Relaxed surfaces of InPd7 (Fm-3m)

Miller indices refer to the conventional cell with roughly a = 7.8 Å. A slab's termination, or an adsorbate's site, needn't be the most stable one. Unless it was free, the lattice is the bulk crystal's, which may come from another functional.

A (111) slab (3 In and 21 Pd atoms), relaxed in LDA with the first 8 atoms held:
24
Lattice="5.4891 0 0 -2.7445 4.7537 0 0 0 25.5446" pbc="T T F"
Pd 0 1.585 11.652
Pd 2.745 1.585 11.652
Pd -1.372 3.961 11.652
Pd 1.372 3.961 11.652
Pd 1.372 0.792 13.893
Pd 4.117 0.792 13.893
In 0 3.169 13.893
Pd 2.745 3.169 13.893
Pd 1.377 0.795 7.181
Pd 4.113 0.795 7.181
Pd 0 3.169 7.22
Pd 2.745 3.164 7.181
In 0 0 9.376
Pd 2.745 0.006 9.425
Pd 1.378 2.374 9.425
Pd 4.111 2.374 9.425
Pd 0 0 16.114
Pd 2.745 0.012 16.136
Pd 1.383 2.371 16.136
Pd 4.106 2.371 16.136
Pd 0 1.581 18.334
Pd -1.375 3.963 18.334
Pd 1.375 3.963 18.334
In 2.745 1.585 18.521

A (100) slab (3 In and 21 Pd atoms), relaxed in LDA with the first 8 atoms held:
24
Lattice="5.4891 0 0 0 5.4891 0 0 0 24.0434" pbc="T T F"
Pd 1.372 1.372 11.051
Pd 4.117 1.372 11.051
Pd 1.372 4.117 11.051
Pd 4.117 4.117 11.051
Pd 0 0 12.992
Pd 2.745 0 12.992
Pd 0 2.745 12.992
In 2.745 2.745 12.992
Pd 1.379 1.379 7.224
Pd 4.11 1.379 7.224
Pd 1.379 4.11 7.224
Pd 4.11 4.11 7.224
In 0 0 9.088
Pd 2.745 0 9.118
Pd 0 2.745 9.118
Pd 2.745 2.745 9.126
Pd 1.362 1.362 14.928
Pd 4.127 1.362 14.928
Pd 1.362 4.127 14.928
Pd 4.127 4.127 14.928
Pd 2.745 0 16.806
Pd 0 2.745 16.806
Pd 2.745 2.745 16.809
In 0 0 17.001

A (110) slab (4 In and 28 Pd atoms), relaxed in LDA:
32
Lattice="5.4891 0 0 0 7.7628 0 0 0 25.3182" pbc="T T F"
Pd 1.372 1.907 7.363
Pd 4.117 1.907 7.363
In 2.745 3.981 8.378
Pd 0 3.878 8.581
Pd 0 7.722 8.587
Pd 2.745 7.747 8.614
Pd 1.38 5.796 9.849
Pd 4.109 5.796 9.849
Pd 1.379 1.961 9.973
Pd 4.111 1.961 9.973
Pd 0 3.907 11.297
Pd 2.745 3.9 11.279
In 0 7.749 11.273
Pd 2.745 7.752 11.303
Pd 1.374 5.833 12.648
Pd 4.115 5.833 12.648
Pd 1.371 1.951 12.67
Pd 4.119 1.951 12.67
Pd 0 0.019 14.039
Pd 2.745 0.026 14.021
Pd 0 3.871 14.015
In 2.745 3.868 14.045
Pd 1.366 5.842 15.345
Pd 4.123 5.842 15.345
Pd 1.364 1.914 15.469
Pd 4.125 1.914 15.469
Pd 2.745 3.841 16.731
Pd 0 3.866 16.704
Pd 2.745 7.759 16.737
In 0 0.099 16.941
Pd 1.372 5.788 17.956
Pd 4.117 5.788 17.956

A (331) slab (6 In and 42 Pd atoms), relaxed in LDA with the first 24 atoms held:
48
Lattice="5.4891 0 0 2.7445 11.9632 0 0 0 25.9158" pbc="T T F"
Pd 2.745 5.037 10.732
Pd 5.489 5.037 10.732
Pd 4.117 11.019 10.732
Pd 6.861 11.019 10.732
Pd 2.745 1.259 11.622
In 5.489 1.259 11.622
Pd 4.117 7.241 11.622
Pd 6.861 7.241 11.622
Pd 1.372 3.463 12.513
Pd 4.117 3.463 12.513
Pd 2.745 9.445 12.513
Pd 5.489 9.445 12.513
In 2.745 5.667 13.403
Pd 5.489 5.667 13.403
Pd 4.117 11.648 13.403
Pd 6.861 11.648 13.403
Pd 2.745 1.889 14.294
Pd 5.489 1.889 14.294
Pd 4.117 7.871 14.294
Pd 6.861 7.871 14.294
Pd 1.372 4.093 15.184
Pd 4.117 4.093 15.184
Pd 2.745 10.074 15.184
In 5.489 10.074 15.184
Pd 1.373 2.253 7.37
Pd 4.117 2.253 7.369
In 2.745 4.513 7.941
Pd 5.49 4.459 8.111
Pd 2.745 0.627 9.018
Pd 5.49 0.611 9.007
Pd 4.121 6.632 8.993
Pd 6.857 6.632 8.994
In 5.489 8.896 9.688
Pd 1.378 2.864 9.89
Pd 4.111 2.864 9.889
Pd 2.745 8.829 9.873
Pd 1.367 0.325 16.016
Pd 4.123 0.325 16.017
Pd 2.745 6.276 16.069
Pd 5.49 6.292 16.051
Pd 2.745 2.529 16.919
Pd 4.115 8.45 16.94
Pd 6.864 8.45 16.94
In 5.489 2.663 17.068
Pd 2.745 10.629 17.769
Pd 5.489 10.623 17.788
Pd 1.373 0.85 18.548
Pd 4.117 0.851 18.549
